Relaxed structures from a DFT study of these cases:
- (cyclopentadienyl)indium adsorbed on amorphous Al2O3 with 7.2 OH per nm²
- the reaction O-H* + InCp → O-In* + CpH (InCp = (cyclopentadienyl)indium) on amorphous Al2O3 with 7.2 OH per nm²
- the reaction InCp → In* + C5H5* (InCp = (cyclopentadienyl)indium) on amorphous Al2O3 with 7.2 OH per nm²

They can include metastable forms and reference structures, such as a clean host or a free molecule. Learned potentials proposed many of the starting structures, and made any amorphous part.

A slab (Al36C5H19InO61), relaxed in r2SCAN+rVV10 with the first 52 atoms held:
122
Lattice="10.3634 0 0 -0.0736 10.699 0 0 0 30" pbc="T T F"
H 0.559 4.656 6
H 9.607 0.713 6.198
H 5.632 10.403 6.731
O 0.467 5.129 6.828
O 9.748 10.666 6.761
H 9.216 6.821 7.071
O 5.081 10.394 7.52
H 5.85 3.325 7.611
H 1.074 0.032 7.696
O 8.667 6.339 7.703
O 9.895 2.857 7.856
O 7.309 9.059 7.923
O 7.394 1.112 8.008
O 5.21 2.731 8.013
O 2.407 3.369 8.13
Al 9.449 4.684 8.081
Al 1.776 5.05 8.104
O 2.843 6.349 8.106
Al 8.641 10.293 8.097
O 1.708 0.529 8.281
Al 1.059 2.227 8.485
Al 5.694 1.061 8.626
O 7.882 4.029 8.639
O 9.609 8.793 8.656
Al 8.473 2.212 8.85
Al 5.698 9.097 8.78
Al 8.071 7.672 8.858
O 3.776 9.044 9.201
Al 3.864 3.176 9.336
O 0.419 4.942 9.326
O 9.387 0.712 9.424
Al 3.141 7.388 9.432
O 4.031 1.361 9.509
O 6.329 7.542 9.528
Al 2.936 10.63 9.5
O 5.972 10.427 9.972
Al 6.879 4.149 10.114
O 0.801 2.328 10.245
O 5.134 4.168 10.174
Al 10.305 8.272 10.16
O 1.593 7.613 10.329
O 9.011 7.104 10.36
O 7.605 2.534 10.503
O 2.728 4.054 10.619
Al 0.226 0.58 10.739
O 4.096 6.629 10.674
Al 0.954 4.024 10.782
O 1.936 10.629 10.955
O 7.274 5.504 11.122
Al 5.875 6.843 11.183
O 9.971 9.604 11.252
Al 4.009 4.947 11.604
Al 5.885 10.12 11.641
Al 8.893 5.928 11.704
O 10.067 4.556 11.956
Al 8.009 1.818 12.092
Al 1.991 7.282 12.08
O 9.728 1.311 12.206
O 6.369 8.448 12.19
O 4.383 10.535 12.499
O 6.879 0.553 12.58
O 2.473 5.655 12.559
O 5.235 5.974 12.618
O 0.282 7.438 12.673
Al 2.548 10.398 12.691
O 4.487 3.607 12.819
Al 10.094 9.14 12.901
O 2.754 8.527 13.073
O 7.612 3.122 13.178
O 2.301 1.439 13.307
O 8.622 5.931 13.514
O 0.89 10.235 13.522
Al 0.374 1.219 13.722
Al 3.503 2.55 13.812
Al 6.015 3.336 13.811
Al 9.694 4.347 13.831
Al 7.067 8.507 13.869
Al 5.344 0.226 14.041
O 8.816 8.613 13.955
Al 2.25 5.396 14.286
Al 5.142 6.143 14.32
O 0.21 2.887 14.355
O 5.062 1.907 14.487
Al 9.953 7.053 14.456
O 0.552 5.527 14.552
H 1.586 3.339 14.806
O 2.554 3.717 14.789
O 6.494 7.146 14.804
O 6.601 9.978 14.782
O 6.039 4.721 14.934
O 3.497 6.539 14.882
Al 2.856 8.344 14.942
O 3.845 10.01 14.909
O 9.438 0.825 14.962
Al 7.653 5.633 15.102
O 0.993 8.055 15.179
O 8.65 4.164 15.365
Al 8.007 10.669 15.673
Al 9.226 2.505 15.775
O 8.856 6.767 15.947
H 3.852 10.203 15.863
H 0.858 8.322 16.097
O 7.589 1.613 16.242
H 8.554 7.613 16.34
O 3.04 8.524 16.709
H 6.855 1.882 16.809
O 8.373 9.426 16.838
H 2.314 1.754 16.971
O 10.178 2.452 17.227
H 3.817 3.958 17.244
H 3.068 7.722 17.228
C 3.308 1.796 17.399
C 4.085 2.966 17.576
H 8.914 9.669 17.591
H -0.01 3.28 17.672
C 4.037 0.702 17.936
H 3.638 10.368 17.949
C 5.291 2.603 18.225
C 5.263 1.201 18.445
H 6.088 3.277 18.509
H 6.041 0.613 18.91
In 3.345 2.18 19.963

A slab (Al36C5H19InO61), relaxed in r2SCAN+rVV10 with the first 52 atoms held:
122
Lattice="10.3634 0 0 -0.0736 10.699 0 0 0 30" pbc="T T F"
H 0.559 4.656 6
H 9.607 0.713 6.198
H 5.632 10.403 6.731
O 0.467 5.129 6.828
O 9.748 10.666 6.761
H 9.216 6.821 7.071
O 5.081 10.394 7.52
H 5.85 3.325 7.611
H 1.074 0.032 7.696
O 8.667 6.339 7.703
O 9.895 2.857 7.856
O 7.309 9.059 7.923
O 7.394 1.112 8.008
O 5.21 2.731 8.013
O 2.407 3.369 8.13
Al 9.449 4.684 8.081
Al 1.776 5.05 8.104
O 2.843 6.349 8.106
Al 8.641 10.293 8.097
O 1.708 0.529 8.281
Al 1.059 2.227 8.485
Al 5.694 1.061 8.626
O 7.882 4.029 8.639
O 9.609 8.793 8.656
Al 8.473 2.212 8.85
Al 5.698 9.097 8.78
Al 8.071 7.672 8.858
O 3.776 9.044 9.201
Al 3.864 3.176 9.336
O 0.419 4.942 9.326
O 9.387 0.712 9.424
Al 3.141 7.388 9.432
O 4.031 1.361 9.509
O 6.329 7.542 9.528
Al 2.936 10.63 9.5
O 5.972 10.427 9.972
Al 6.879 4.149 10.114
O 0.801 2.328 10.245
O 5.134 4.168 10.174
Al 10.305 8.272 10.16
O 1.593 7.613 10.329
O 9.011 7.104 10.36
O 7.605 2.534 10.503
O 2.728 4.054 10.619
Al 0.226 0.58 10.739
O 4.096 6.629 10.674
Al 0.954 4.024 10.782
O 1.936 10.629 10.955
O 7.274 5.504 11.122
Al 5.875 6.843 11.183
O 9.971 9.604 11.252
Al 4.009 4.947 11.604
Al 5.891 10.119 11.64
Al 8.893 5.937 11.701
O 10.051 4.547 11.951
Al 8.02 1.815 12.087
Al 1.983 7.265 12.083
O 9.746 1.324 12.22
O 6.376 8.448 12.195
O 4.39 10.528 12.494
O 6.895 0.549 12.573
O 2.47 5.646 12.563
O 5.234 5.971 12.62
O 0.258 7.415 12.659
Al 2.553 10.39 12.689
O 4.51 3.571 12.764
Al 10.093 9.119 12.898
O 2.728 8.529 13.065
O 7.643 3.123 13.182
O 2.309 1.424 13.312
O 8.606 5.926 13.513
O 0.874 10.222 13.536
Al 0.405 1.202 13.723
Al 3.494 2.581 13.826
Al 6.014 3.337 13.765
Al 9.663 4.359 13.804
Al 7.063 8.507 13.877
Al 5.346 0.227 14.037
O 8.815 8.619 13.97
O 0.295 2.917 14.334
Al 2.262 5.347 14.305
Al 5.121 6.14 14.325
O 5.084 1.909 14.469
O 0.542 5.509 14.534
Al 9.955 7.036 14.465
H 1.238 3.251 14.652
O 2.619 3.731 14.791
O 6.483 7.145 14.806
O 6.625 9.997 14.791
O 6.041 4.711 14.912
O 3.483 6.556 14.872
Al 2.849 8.327 14.942
O 3.893 9.97 14.896
O 9.404 0.931 14.959
Al 7.631 5.633 15.094
O 0.974 8.044 15.177
O 8.645 4.141 15.35
Al 8.041 10.653 15.674
Al 9.136 2.519 15.864
O 8.848 6.733 15.946
H 3.896 10.107 15.862
H 0.776 8.483 16.014
O 7.615 1.553 16.41
H 8.571 7.58 16.354
O 3.043 8.579 16.692
H 4.673 2.883 16.752
O 8.518 9.402 16.782
H 6.929 1.764 17.052
In 1.938 1.018 17.198
H 5.308 0.298 17.312
O 10.17 2.586 17.267
H 2.944 7.838 17.289
C 4.303 2.29 17.574
H -0.007 3.455 17.629
H 8.815 9.632 17.663
C 4.643 0.944 17.873
C 3.376 2.726 18.548
H 2.951 3.717 18.616
C 3.926 0.552 19.02
C 3.136 1.648 19.44
H 3.883 10.275 19.481
H 2.498 1.675 20.311

A slab (Al36C5H19InO61), relaxed in r2SCAN+rVV10 with the first 52 atoms held:
122
Lattice="10.3634 0 0 -0.0736 10.699 0 0 0 30" pbc="T T F"
H 0.559 4.656 6
H 9.607 0.713 6.198
H 5.632 10.403 6.731
O 0.467 5.129 6.828
O 9.748 10.666 6.761
H 9.216 6.821 7.071
O 5.081 10.394 7.52
H 5.85 3.325 7.611
H 1.074 0.032 7.696
O 8.667 6.339 7.703
O 9.895 2.857 7.856
O 7.309 9.059 7.923
O 7.394 1.112 8.008
O 5.21 2.731 8.013
O 2.407 3.369 8.13
Al 9.449 4.684 8.081
Al 1.776 5.05 8.104
O 2.843 6.349 8.106
Al 8.641 10.293 8.097
O 1.708 0.529 8.281
Al 1.059 2.227 8.485
Al 5.694 1.061 8.626
O 7.882 4.029 8.639
O 9.609 8.793 8.656
Al 8.473 2.212 8.85
Al 5.698 9.097 8.78
Al 8.071 7.672 8.858
O 3.776 9.044 9.201
Al 3.864 3.176 9.336
O 0.419 4.942 9.326
O 9.387 0.712 9.424
Al 3.141 7.388 9.432
O 4.031 1.361 9.509
O 6.329 7.542 9.528
Al 2.936 10.63 9.5
O 5.972 10.427 9.972
Al 6.879 4.149 10.114
O 0.801 2.328 10.245
O 5.134 4.168 10.174
Al 10.305 8.272 10.16
O 1.593 7.613 10.329
O 9.011 7.104 10.36
O 7.605 2.534 10.503
O 2.728 4.054 10.619
Al 0.226 0.58 10.739
O 4.096 6.629 10.674
Al 0.954 4.024 10.782
O 1.936 10.629 10.955
O 7.274 5.504 11.122
Al 5.875 6.843 11.183
O 9.971 9.604 11.252
Al 4.009 4.947 11.604
Al 8.893 5.937 11.696
Al 5.913 10.132 11.652
O 10.025 4.522 11.931
Al 8.048 1.831 12.084
Al 1.992 7.263 12.074
O 9.756 1.316 12.212
O 6.381 8.445 12.206
O 4.402 10.531 12.509
O 6.894 0.603 12.57
O 2.454 5.637 12.56
O 5.228 5.975 12.619
O 0.27 7.421 12.646
Al 2.565 10.381 12.681
O 4.543 3.551 12.757
Al 10.097 9.116 12.9
O 2.75 8.522 13.051
O 2.313 1.422 13.331
O 7.754 3.134 13.262
O 8.608 5.959 13.476
O 0.898 10.209 13.519
Al 0.426 1.189 13.692
Al 3.505 2.59 13.827
Al 6.047 3.328 13.777
Al 9.47 4.348 13.78
Al 7.055 8.429 13.899
O 8.809 8.643 13.983
Al 5.335 0.213 14.064
O 0.199 2.906 14.315
Al 2.23 5.337 14.297
Al 5.14 6.115 14.326
Al 9.9 6.991 14.388
O 5.09 1.905 14.498
H 1.128 3.263 14.612
O 0.494 5.454 14.551
O 2.58 3.715 14.773
O 6.624 9.966 14.762
O 9.474 0.844 14.949
O 6.01 4.672 14.907
O 3.477 6.535 14.864
O 6.452 7.132 14.903
Al 2.833 8.298 14.919
O 3.886 9.964 14.918
O 0.965 7.994 15.124
O 8.668 4.164 15.499
Al 8.078 10.572 15.612
Al 7.466 5.576 15.659
Al 9.163 2.456 15.789
O 8.917 6.765 15.949
H 3.892 10.008 15.891
H 0.794 8.333 16.011
O 7.665 1.5 16.332
H 8.691 7.626 16.374
O 2.968 8.592 16.679
O 8.54 9.365 16.784
H 7.007 1.868 16.93
O 10.214 2.711 17.171
In 0.179 5.089 17.286
H 2.938 7.843 17.275
H 5.359 3.791 17.383
H 0.508 2.09 17.483
H 6.054 6.373 17.488
C 6.747 5.54 17.63
H 8.526 9.573 17.719
C 6.236 4.201 17.866
C 7.863 5.683 18.55
H 8.402 6.603 18.732
C 7.06 3.561 18.762
H 6.961 2.542 19.117
C 8.073 4.477 19.186
H 8.854 4.26 19.902

A slab (Al36C5H19InO61), relaxed in r2SCAN+rVV10 with the first 52 atoms held:
122
Lattice="10.3634 0 0 -0.0736 10.699 0 0 0 30" pbc="T T F"
H 0.559 4.656 6
H 9.607 0.713 6.198
H 5.632 10.403 6.731
O 0.467 5.129 6.828
O 9.748 10.666 6.761
H 9.216 6.821 7.071
O 5.081 10.394 7.52
H 5.85 3.325 7.611
H 1.074 0.032 7.696
O 8.667 6.339 7.703
O 9.895 2.857 7.856
O 7.309 9.059 7.923
O 7.394 1.112 8.008
O 5.21 2.731 8.013
O 2.407 3.369 8.13
Al 9.449 4.684 8.081
Al 1.776 5.05 8.104
O 2.843 6.349 8.106
Al 8.641 10.293 8.097
O 1.708 0.529 8.281
Al 1.059 2.227 8.485
Al 5.694 1.061 8.626
O 7.882 4.029 8.639
O 9.609 8.793 8.656
Al 8.473 2.212 8.85
Al 5.698 9.097 8.78
Al 8.071 7.672 8.858
O 3.776 9.044 9.201
Al 3.864 3.176 9.336
O 0.419 4.942 9.326
O 9.387 0.712 9.424
Al 3.141 7.388 9.432
O 4.031 1.361 9.509
O 6.329 7.542 9.528
Al 2.936 10.63 9.5
O 5.972 10.427 9.972
Al 6.879 4.149 10.114
O 0.801 2.328 10.245
O 5.134 4.168 10.174
Al 10.305 8.272 10.16
O 1.593 7.613 10.329
O 9.011 7.104 10.36
O 7.605 2.534 10.503
O 2.728 4.054 10.619
Al 0.226 0.58 10.739
O 4.096 6.629 10.674
Al 0.954 4.024 10.782
O 1.936 10.629 10.955
O 7.274 5.504 11.122
Al 5.875 6.843 11.183
O 9.971 9.604 11.252
Al 4.009 4.947 11.604
Al 5.894 10.114 11.638
Al 8.885 5.927 11.699
O 10.059 4.552 11.958
Al 8.006 1.818 12.089
Al 1.992 7.272 12.084
O 9.734 1.323 12.215
O 6.377 8.443 12.19
O 4.391 10.525 12.483
O 6.889 0.544 12.583
O 2.469 5.648 12.559
O 5.238 5.969 12.614
O 0.287 7.456 12.695
Al 2.553 10.401 12.712
O 4.513 3.573 12.761
Al 10.083 9.147 12.899
O 2.749 8.528 13.068
O 7.606 3.119 13.17
O 2.289 1.442 13.305
O 8.623 5.949 13.507
O 0.869 10.233 13.557
Al 0.376 1.219 13.723
Al 3.478 2.598 13.804
Al 6.002 3.332 13.79
Al 9.689 4.378 13.823
Al 7.061 8.508 13.872
Al 5.328 0.245 14.022
O 8.811 8.643 13.97
Al 2.269 5.351 14.303
Al 5.138 6.128 14.315
O 0.307 2.925 14.35
O 5.041 1.911 14.487
O 0.556 5.53 14.54
Al 9.976 7.063 14.467
H 1.241 3.252 14.674
O 2.638 3.743 14.795
O 6.488 7.145 14.803
O 6.563 9.977 14.787
O 9.37 0.952 14.947
O 6.047 4.715 14.92
O 3.503 6.55 14.852
Al 2.879 8.326 14.923
O 3.722 10.078 14.852
Al 7.647 5.641 15.089
O 1.033 8.051 15.237
O 8.639 4.151 15.316
H 3.526 10.485 15.713
Al 7.987 10.683 15.651
Al 9.1 2.537 15.904
O 8.862 6.766 15.935
H 0.926 8.144 16.192
H 1.422 10.586 16.199
O 7.493 1.596 16.289
H 8.567 7.605 16.345
H 2.846 2.184 16.699
O 3.228 8.376 16.7
O 8.43 9.466 16.804
H 6.916 1.771 17.034
H 3.406 7.501 17.052
C 1.748 0.289 17.172
C 2.453 1.494 17.434
O 9.875 2.707 17.402
H 8.997 9.741 17.529
H 0.282 2.242 17.729
In 3.872 10.083 18.404
C 1.257 10.45 18.412
H 0.705 9.532 18.564
C 2.437 1.71 18.832
H 2.887 2.547 19.345
C 1.752 0.642 19.435
H 1.569 0.518 20.492

A slab (Al36C5H19InO61), relaxed in r2SCAN+rVV10 with the first 52 atoms held:
122
Lattice="10.3634 0 0 -0.0736 10.699 0 0 0 30" pbc="T T F"
H 0.559 4.656 6
H 9.607 0.713 6.198
H 5.632 10.403 6.731
O 0.467 5.129 6.828
O 9.748 10.666 6.761
H 9.216 6.821 7.071
O 5.081 10.394 7.52
H 5.85 3.325 7.611
H 1.074 0.032 7.696
O 8.667 6.339 7.703
O 9.895 2.857 7.856
O 7.309 9.059 7.923
O 7.394 1.112 8.008
O 5.21 2.731 8.013
O 2.407 3.369 8.13
Al 9.449 4.684 8.081
Al 1.776 5.05 8.104
O 2.843 6.349 8.106
Al 8.641 10.293 8.097
O 1.708 0.529 8.281
Al 1.059 2.227 8.485
Al 5.694 1.061 8.626
O 7.882 4.029 8.639
O 9.609 8.793 8.656
Al 8.473 2.212 8.85
Al 5.698 9.097 8.78
Al 8.071 7.672 8.858
O 3.776 9.044 9.201
Al 3.864 3.176 9.336
O 0.419 4.942 9.326
O 9.387 0.712 9.424
Al 3.141 7.388 9.432
O 4.031 1.361 9.509
O 6.329 7.542 9.528
Al 2.936 10.63 9.5
O 5.972 10.427 9.972
Al 6.879 4.149 10.114
O 0.801 2.328 10.245
O 5.134 4.168 10.174
Al 10.305 8.272 10.16
O 1.593 7.613 10.329
O 9.011 7.104 10.36
O 7.605 2.534 10.503
O 2.728 4.054 10.619
Al 0.226 0.58 10.739
O 4.096 6.629 10.674
Al 0.954 4.024 10.782
O 1.936 10.629 10.955
O 7.274 5.504 11.122
Al 5.875 6.843 11.183
O 9.971 9.604 11.252
Al 4.009 4.947 11.604
Al 5.894 10.114 11.638
Al 8.885 5.928 11.699
O 10.058 4.551 11.958
Al 8.006 1.818 12.089
Al 1.992 7.271 12.084
O 9.735 1.324 12.215
O 6.378 8.443 12.189
O 4.391 10.525 12.483
O 6.889 0.544 12.582
O 2.469 5.648 12.56
O 5.238 5.969 12.615
O 0.286 7.454 12.695
Al 2.554 10.401 12.712
O 4.514 3.573 12.761
Al 10.083 9.146 12.899
O 2.749 8.527 13.067
O 7.608 3.12 13.17
O 2.289 1.443 13.304
O 8.622 5.949 13.507
O 0.87 10.233 13.556
Al 0.377 1.218 13.722
Al 3.478 2.598 13.803
Al 6.003 3.332 13.789
Al 9.687 4.377 13.823
Al 7.06 8.506 13.872
Al 5.326 0.245 14.023
O 8.81 8.644 13.971
Al 2.268 5.351 14.303
Al 5.137 6.129 14.316
O 0.305 2.924 14.352
O 5.041 1.911 14.487
O 0.555 5.529 14.54
Al 9.976 7.062 14.467
H 1.239 3.252 14.675
O 2.637 3.743 14.794
O 6.487 7.144 14.803
O 6.564 9.978 14.784
O 9.373 0.949 14.945
O 6.046 4.715 14.92
O 3.502 6.551 14.853
Al 2.877 8.326 14.923
O 3.72 10.08 14.852
Al 7.646 5.64 15.09
O 1.03 8.052 15.235
O 8.639 4.15 15.317
Al 7.99 10.68 15.649
H 3.522 10.487 15.713
Al 9.105 2.535 15.901
O 8.861 6.765 15.935
H 0.917 8.164 16.187
H 1.431 10.624 16.237
O 7.499 1.592 16.291
H 8.567 7.604 16.345
H 2.893 2.208 16.701
O 3.224 8.385 16.7
O 8.435 9.46 16.799
H 6.912 1.77 17.027
H 3.38 7.51 17.063
C 1.783 0.327 17.203
C 2.508 1.525 17.446
O 9.89 2.695 17.395
H 8.963 9.735 17.552
H 0.309 2.236 17.699
In 3.916 10.094 18.395
C 1.316 10.496 18.454
H 0.753 9.587 18.62
C 2.528 1.744 18.843
H 3.003 2.574 19.344
C 1.845 0.685 19.465
H 1.685 0.566 20.526

A slab (Al36C5H19InO61), relaxed in r2SCAN+rVV10 with the first 52 atoms held:
122
Lattice="10.3634 0 0 -0.0736 10.699 0 0 0 30" pbc="T T F"
H 0.559 4.656 6
H 9.607 0.713 6.198
H 5.632 10.403 6.731
O 0.467 5.129 6.828
O 9.748 10.666 6.761
H 9.216 6.821 7.071
O 5.081 10.394 7.52
H 5.85 3.325 7.611
H 1.074 0.032 7.696
O 8.667 6.339 7.703
O 9.895 2.857 7.856
O 7.309 9.059 7.923
O 7.394 1.112 8.008
O 5.21 2.731 8.013
O 2.407 3.369 8.13
Al 9.449 4.684 8.081
Al 1.776 5.05 8.104
O 2.843 6.349 8.106
Al 8.641 10.293 8.097
O 1.708 0.529 8.281
Al 1.059 2.227 8.485
Al 5.694 1.061 8.626
O 7.882 4.029 8.639
O 9.609 8.793 8.656
Al 8.473 2.212 8.85
Al 5.698 9.097 8.78
Al 8.071 7.672 8.858
O 3.776 9.044 9.201
Al 3.864 3.176 9.336
O 0.419 4.942 9.326
O 9.387 0.712 9.424
Al 3.141 7.388 9.432
O 4.031 1.361 9.509
O 6.329 7.542 9.528
Al 2.936 10.63 9.5
O 5.972 10.427 9.972
Al 6.879 4.149 10.114
O 0.801 2.328 10.245
O 5.134 4.168 10.174
Al 10.305 8.272 10.16
O 1.593 7.613 10.329
O 9.011 7.104 10.36
O 7.605 2.534 10.503
O 2.728 4.054 10.619
Al 0.226 0.58 10.739
O 4.096 6.629 10.674
Al 0.954 4.024 10.782
O 1.936 10.629 10.955
O 7.274 5.504 11.122
Al 5.875 6.843 11.183
O 9.971 9.604 11.252
Al 4.009 4.947 11.604
Al 5.892 10.122 11.643
Al 8.892 5.935 11.7
O 10.051 4.547 11.949
Al 8.019 1.817 12.086
Al 1.986 7.269 12.083
O 9.745 1.325 12.213
O 6.374 8.445 12.19
O 4.39 10.523 12.503
O 6.899 0.551 12.571
O 2.472 5.65 12.564
O 5.233 5.972 12.62
O 0.262 7.419 12.661
Al 2.552 10.393 12.692
O 4.513 3.572 12.771
Al 10.09 9.121 12.897
O 2.732 8.529 13.071
O 7.644 3.127 13.181
O 2.313 1.42 13.335
O 8.606 5.923 13.511
O 0.875 10.221 13.533
Al 0.396 1.2 13.715
Al 3.497 2.586 13.837
Al 6.017 3.33 13.779
Al 9.658 4.351 13.804
Al 7.059 8.5 13.871
Al 5.333 0.224 14.05
O 8.81 8.613 13.962
O 0.298 2.914 14.319
Al 2.259 5.351 14.303
Al 5.124 6.136 14.324
O 5.081 1.906 14.479
O 0.539 5.506 14.532
Al 9.952 7.033 14.457
H 1.23 3.249 14.645
O 2.623 3.74 14.796
O 6.484 7.141 14.808
O 6.611 9.984 14.78
O 9.411 0.913 14.945
O 6.043 4.711 14.917
O 3.486 6.558 14.88
Al 2.844 8.331 14.945
O 3.864 9.983 14.917
Al 7.637 5.625 15.095
O 0.973 8.042 15.173
O 8.65 4.134 15.351
Al 8.028 10.654 15.655
Al 9.143 2.503 15.874
O 8.85 6.736 15.945
H 3.873 10.15 15.875
H 0.803 8.389 16.058
H 8.564 7.585 16.343
O 7.6 1.553 16.36
O 2.997 8.559 16.711
H 2.538 1.573 16.806
O 8.479 9.406 16.782
H 6.864 1.779 16.947
H 3.903 3.851 17.086
C 3.469 1.688 17.345
O 10.174 2.498 17.256
H 2.938 7.776 17.258
C 4.174 2.902 17.522
H 0.212 3.325 17.521
H 8.892 9.665 17.607
C 4.18 0.661 18.02
H 3.821 10.316 18.056
C 5.32 2.633 18.311
C 5.325 1.246 18.617
H 6.057 3.357 18.63
H 6.071 0.726 19.201
In 3.206 2.232 19.856

A slab (Al36H14O61), relaxed in r2SCAN+rVV10 with the first 52 atoms held:
111
Lattice="10.3634 0 0 -0.0736 10.699 0 0 0 30" pbc="T T F"
H 0.559 4.656 6
H 9.607 0.713 6.198
H 5.632 10.403 6.731
O 0.467 5.129 6.828
O 9.748 10.666 6.761
H 9.216 6.821 7.071
O 5.081 10.394 7.52
H 5.85 3.325 7.611
H 1.074 0.032 7.696
O 8.667 6.339 7.703
O 9.895 2.857 7.856
O 7.309 9.059 7.923
O 7.394 1.112 8.008
O 5.21 2.731 8.013
O 2.407 3.369 8.13
Al 9.449 4.684 8.081
Al 1.776 5.05 8.104
O 2.843 6.349 8.106
Al 8.641 10.293 8.097
O 1.708 0.529 8.281
Al 1.059 2.227 8.485
Al 5.694 1.061 8.626
O 7.882 4.029 8.639
O 9.609 8.793 8.656
Al 8.473 2.212 8.85
Al 5.698 9.097 8.78
Al 8.071 7.672 8.858
O 3.776 9.044 9.201
Al 3.864 3.176 9.336
O 0.419 4.942 9.326
O 9.387 0.712 9.424
Al 3.141 7.388 9.432
O 4.031 1.361 9.509
O 6.329 7.542 9.528
Al 2.936 10.63 9.5
O 5.972 10.427 9.972
Al 6.879 4.149 10.114
O 0.801 2.328 10.245
O 5.134 4.168 10.174
Al 10.305 8.272 10.16
O 1.593 7.613 10.329
O 9.011 7.104 10.36
O 7.605 2.534 10.503
O 2.728 4.054 10.619
Al 0.226 0.58 10.739
O 4.096 6.629 10.674
Al 0.954 4.024 10.782
O 1.936 10.629 10.955
O 7.274 5.504 11.122
Al 5.875 6.843 11.183
O 9.971 9.604 11.252
Al 4.009 4.947 11.604
Al 5.889 10.121 11.642
Al 8.892 5.933 11.7
O 10.053 4.545 11.951
Al 8.016 1.818 12.087
Al 1.987 7.265 12.084
O 9.744 1.326 12.216
O 6.374 8.449 12.192
O 4.389 10.533 12.501
O 6.891 0.554 12.573
O 2.479 5.65 12.572
O 5.234 5.971 12.621
O 0.264 7.422 12.66
Al 2.553 10.393 12.685
O 4.519 3.564 12.765
Al 10.094 9.123 12.897
O 2.733 8.533 13.063
O 7.636 3.123 13.179
O 2.313 1.422 13.327
O 8.61 5.927 13.511
O 0.88 10.223 13.53
Al 0.405 1.204 13.712
Al 3.496 2.589 13.828
Al 6.015 3.334 13.78
Al 9.673 4.359 13.809
Al 7.063 8.505 13.874
Al 5.344 0.232 14.043
O 8.814 8.621 13.964
O 0.305 2.914 14.336
Al 2.266 5.354 14.318
Al 5.128 6.14 14.326
O 5.074 1.911 14.499
O 0.545 5.511 14.525
Al 9.956 7.035 14.458
H 1.243 3.253 14.664
O 2.627 3.737 14.792
O 6.488 7.145 14.808
O 6.624 9.996 14.781
O 6.046 4.713 14.917
O 3.493 6.569 14.882
Al 2.844 8.333 14.933
O 3.898 9.976 14.91
O 9.434 0.913 14.959
Al 7.644 5.624 15.097
O 0.981 8.04 15.17
O 8.654 4.133 15.343
Al 8.045 10.657 15.653
Al 9.188 2.523 15.873
O 8.852 6.739 15.94
H 3.912 10.032 15.883
H 0.845 8.33 16.081
O 7.611 1.569 16.344
H 8.561 7.582 16.343
O 2.985 8.623 16.694
O 8.465 9.412 16.789
H 6.918 1.823 16.954
O 10.148 2.649 17.285
H 3.039 7.877 17.29
H 0.335 1.945 17.619
H 8.846 9.629 17.64

A slab (Al36H14O61), relaxed in r2SCAN+rVV10 with the first 52 atoms held:
111
Lattice="10.3634 0 0 -0.0736 10.699 0 0 0 30" pbc="T T F"
H 0.559 4.656 6
H 9.607 0.713 6.198
H 5.632 10.403 6.731
O 0.467 5.129 6.828
O 9.748 10.666 6.761
H 9.216 6.821 7.071
O 5.081 10.394 7.52
H 5.85 3.325 7.611
H 1.074 0.032 7.696
O 8.667 6.339 7.703
O 9.895 2.857 7.856
O 7.309 9.059 7.923
O 7.394 1.112 8.008
O 5.21 2.731 8.013
O 2.407 3.369 8.13
Al 9.449 4.684 8.081
Al 1.776 5.05 8.104
O 2.843 6.349 8.106
Al 8.641 10.293 8.097
O 1.708 0.529 8.281
Al 1.059 2.227 8.485
Al 5.694 1.061 8.626
O 7.882 4.029 8.639
O 9.609 8.793 8.656
Al 8.473 2.212 8.85
Al 5.698 9.097 8.78
Al 8.071 7.672 8.858
O 3.776 9.044 9.201
Al 3.864 3.176 9.336
O 0.419 4.942 9.326
O 9.387 0.712 9.424
Al 3.141 7.388 9.432
O 4.031 1.361 9.509
O 6.329 7.542 9.528
Al 2.936 10.63 9.5
O 5.972 10.427 9.972
Al 6.879 4.149 10.114
O 0.801 2.328 10.245
O 5.134 4.168 10.174
Al 10.305 8.272 10.16
O 1.593 7.613 10.329
O 9.011 7.104 10.36
O 7.605 2.534 10.503
O 2.728 4.054 10.619
Al 0.226 0.58 10.739
O 4.096 6.629 10.674
Al 0.954 4.024 10.782
O 1.936 10.629 10.955
O 7.274 5.504 11.122
Al 5.875 6.843 11.183
O 9.971 9.604 11.252
Al 4.009 4.947 11.604
Al 5.888 10.122 11.642
Al 8.892 5.934 11.701
O 10.053 4.545 11.951
Al 8.016 1.819 12.086
Al 1.986 7.265 12.084
O 9.744 1.326 12.216
O 6.374 8.449 12.192
O 4.389 10.533 12.501
O 6.89 0.555 12.574
O 2.479 5.649 12.571
O 5.234 5.972 12.622
O 0.262 7.42 12.658
Al 2.553 10.392 12.685
O 4.519 3.564 12.765
Al 10.095 9.121 12.897
O 2.731 8.532 13.064
O 7.636 3.124 13.178
O 2.314 1.421 13.327
O 8.609 5.927 13.511
O 0.88 10.224 13.529
Al 0.406 1.206 13.71
Al 3.497 2.587 13.828
Al 6.016 3.335 13.779
Al 9.671 4.359 13.808
Al 7.063 8.505 13.874
Al 5.347 0.232 14.043
O 8.815 8.623 13.967
O 0.305 2.915 14.335
Al 2.266 5.352 14.317
Al 5.127 6.143 14.327
O 5.076 1.911 14.5
O 0.546 5.512 14.524
Al 9.955 7.033 14.458
H 1.246 3.254 14.663
O 2.625 3.735 14.791
O 6.488 7.146 14.808
O 6.629 9.997 14.781
O 6.045 4.714 14.918
O 3.489 6.57 14.882
Al 2.842 8.333 14.936
O 3.904 9.972 14.913
O 9.439 0.913 14.958
Al 7.642 5.624 15.097
O 0.975 8.043 15.168
O 8.654 4.132 15.342
Al 8.052 10.654 15.65
Al 9.194 2.523 15.871
O 8.854 6.736 15.941
H 3.918 10.034 15.885
H 0.81 8.388 16.054
O 7.619 1.563 16.349
H 8.569 7.58 16.347
O 2.983 8.63 16.694
O 8.489 9.412 16.785
H 6.916 1.82 16.944
O 10.156 2.656 17.281
H 2.934 7.893 17.301
H 0.339 1.951 17.619
H 8.817 9.639 17.655
